Relaxed structures: Pt(111) on SiO2(001) (α-cristobalite structure)

The metal film is strained to fit the substrate, and the learned potential PET-MAD placed it. DFT then relaxed the substrate's upper half and the film's two nearest planes, with the rest of the film rigid.

The substrate's slab alone (48 O and 24 Si atoms), relaxed in r2SCAN+rVV10:
72
Lattice="4.8969 0 0 0 14.6908 0 0 0 32.2182" pbc="T T F"
O 1.147 1.602 5.5
O 1.147 6.499 5.5
O 1.147 11.396 5.5
Si 1.541 2.886 6.191
Si 1.541 7.783 6.191
Si 1.541 12.68 6.191
O 3.012 3.51 6.319
O 3.012 8.407 6.319
O 3.012 13.304 6.319
O 0.602 3.777 7.143
O 0.602 8.673 7.143
O 0.602 13.57 7.143
Si 3.949 3.969 7.555
Si 3.949 8.866 7.555
Si 3.949 13.763 7.555
O 3.718 0.605 7.981
O 3.718 5.502 7.981
O 3.718 10.399 7.981
O 3.603 3.058 8.854
O 3.603 7.955 8.854
O 3.603 12.852 8.854
Si 3.369 1.516 9.265
Si 3.369 6.412 9.265
Si 3.369 11.309 9.265
O 1.819 1.313 9.672
O 1.819 6.21 9.672
O 1.819 11.107 9.672
O 4.269 1.137 10.552
O 4.269 6.034 10.552
O 4.269 10.931 10.552
Si 0.919 0.921 10.955
Si 0.919 5.818 10.955
Si 0.919 10.715 10.955
O 1.147 4.272 11.357
O 1.147 9.169 11.357
O 1.147 14.066 11.357
O 1.292 1.824 12.241
O 1.284 6.724 12.243
O 1.29 11.617 12.242
Si 1.524 3.369 12.643
Si 1.522 8.269 12.644
Si 1.527 13.162 12.639
O 3.07 3.588 13.045
O 3.077 13.373 13.035
O 3.066 8.483 13.058
O 0.623 3.748 13.931
O 0.62 8.681 13.919
O 0.629 13.55 13.925
Si 3.969 3.952 14.336
Si 3.968 8.872 14.338
Si 3.974 13.756 14.321
O 3.743 0.611 14.723
O 3.71 5.491 14.752
O 3.709 10.405 14.761
O 3.591 3.042 15.613
O 3.664 7.94 15.621
O 3.611 12.859 15.609
Si 3.387 1.503 16.032
Si 3.983 6.423 16.055
Si 3.369 11.331 16.052
O 1.842 1.287 16.445
O 0.637 6.282 16.488
O 1.819 11.149 16.461
O 4.326 1.043 17.265
O 3.05 5.928 17.276
O 4.304 10.889 17.292
Si 0.892 0.402 17.387
Si 1.573 5.316 17.369
Si 0.879 10.269 17.422
O 1.152 4.006 17.995
O 1.264 8.978 18.11
O 1.267 13.796 18.069

The substrate's slab alone (48 O and 24 Si atoms), relaxed in r2SCAN+rVV10:
72
Lattice="4.8969 0 0 0 14.6908 0 0 0 32.2182" pbc="T T F"
O 1.147 1.602 5.5
O 1.147 6.499 5.5
O 1.147 11.396 5.5
Si 1.541 2.886 6.191
Si 1.541 7.783 6.191
Si 1.541 12.68 6.191
O 3.012 3.51 6.319
O 3.012 8.407 6.319
O 3.012 13.304 6.319
O 0.602 3.777 7.143
O 0.602 8.673 7.143
O 0.602 13.57 7.143
Si 3.949 3.969 7.555
Si 3.949 8.866 7.555
Si 3.949 13.763 7.555
O 3.718 0.605 7.981
O 3.718 5.502 7.981
O 3.718 10.399 7.981
O 3.603 3.058 8.854
O 3.603 7.955 8.854
O 3.603 12.852 8.854
Si 3.369 1.516 9.265
Si 3.369 6.412 9.265
Si 3.369 11.309 9.265
O 1.819 1.313 9.672
O 1.819 6.21 9.672
O 1.819 11.107 9.672
O 4.269 1.137 10.552
O 4.269 6.034 10.552
O 4.269 10.931 10.552
Si 0.919 0.921 10.955
Si 0.919 5.818 10.955
Si 0.919 10.715 10.955
O 1.147 4.272 11.357
O 1.147 9.169 11.357
O 1.147 14.066 11.357
O 1.301 1.824 12.239
O 1.301 6.721 12.239
O 1.301 11.618 12.239
Si 1.528 3.37 12.64
Si 1.528 8.267 12.64
Si 1.528 13.164 12.64
O 3.076 3.586 13.044
O 3.076 8.483 13.044
O 3.076 13.38 13.044
O 0.629 3.761 13.924
O 0.629 8.658 13.924
O 0.629 13.555 13.924
Si 3.975 3.964 14.33
Si 3.975 8.861 14.33
Si 3.975 13.758 14.33
O 3.74 0.611 14.741
O 3.74 5.508 14.741
O 3.74 10.404 14.741
O 3.627 3.055 15.615
O 3.627 7.952 15.615
O 3.627 12.848 15.615
Si 3.396 1.52 16.041
Si 3.396 6.417 16.041
Si 3.396 11.314 16.041
O 1.848 1.327 16.454
O 1.848 6.224 16.454
O 1.848 11.121 16.454
O 4.334 1.06 17.274
O 4.334 5.957 17.274
O 4.334 10.854 17.274
Si 0.907 0.433 17.401
Si 0.907 5.33 17.401
Si 0.907 10.227 17.401
O 1.299 4.039 18.086
O 1.299 8.936 18.086
O 1.299 13.833 18.086

The strained film alone (40 Pt atoms), relaxed in r2SCAN+rVV10:
40
Lattice="4.8969 0 0 0 14.6908 0 0 0 32.2182" pbc="T T F"
Pt 2.649 1.105 20.371
Pt 0.201 2.574 20.371
Pt 2.649 4.043 20.371
Pt 0.201 5.512 20.371
Pt 2.649 6.981 20.371
Pt 0.201 8.45 20.371
Pt 2.649 9.919 20.371
Pt 0.201 11.388 20.371
Pt 2.649 12.857 20.371
Pt 0.201 14.326 20.371
Pt 4.344 1.108 22.529
Pt 1.896 2.577 22.529
Pt 4.344 4.046 22.529
Pt 1.896 5.515 22.529
Pt 4.344 6.984 22.529
Pt 1.896 8.453 22.529
Pt 4.344 9.922 22.529
Pt 1.896 11.391 22.529
Pt 4.344 12.861 22.529
Pt 1.896 14.33 22.529
Pt 1.125 1.111 24.639
Pt 3.573 2.58 24.639
Pt 1.125 4.05 24.639
Pt 3.573 5.519 24.639
Pt 1.125 6.988 24.639
Pt 3.573 8.457 24.639
Pt 1.125 9.926 24.639
Pt 3.573 11.395 24.639
Pt 1.125 12.864 24.639
Pt 3.573 14.333 24.639
Pt 2.757 1.111 26.905
Pt 0.308 2.58 26.905
Pt 2.757 4.05 26.905
Pt 0.308 5.519 26.905
Pt 2.757 6.988 26.905
Pt 0.308 8.457 26.905
Pt 2.757 9.926 26.905
Pt 0.308 11.395 26.905
Pt 2.757 12.864 26.905
Pt 0.308 14.333 26.905
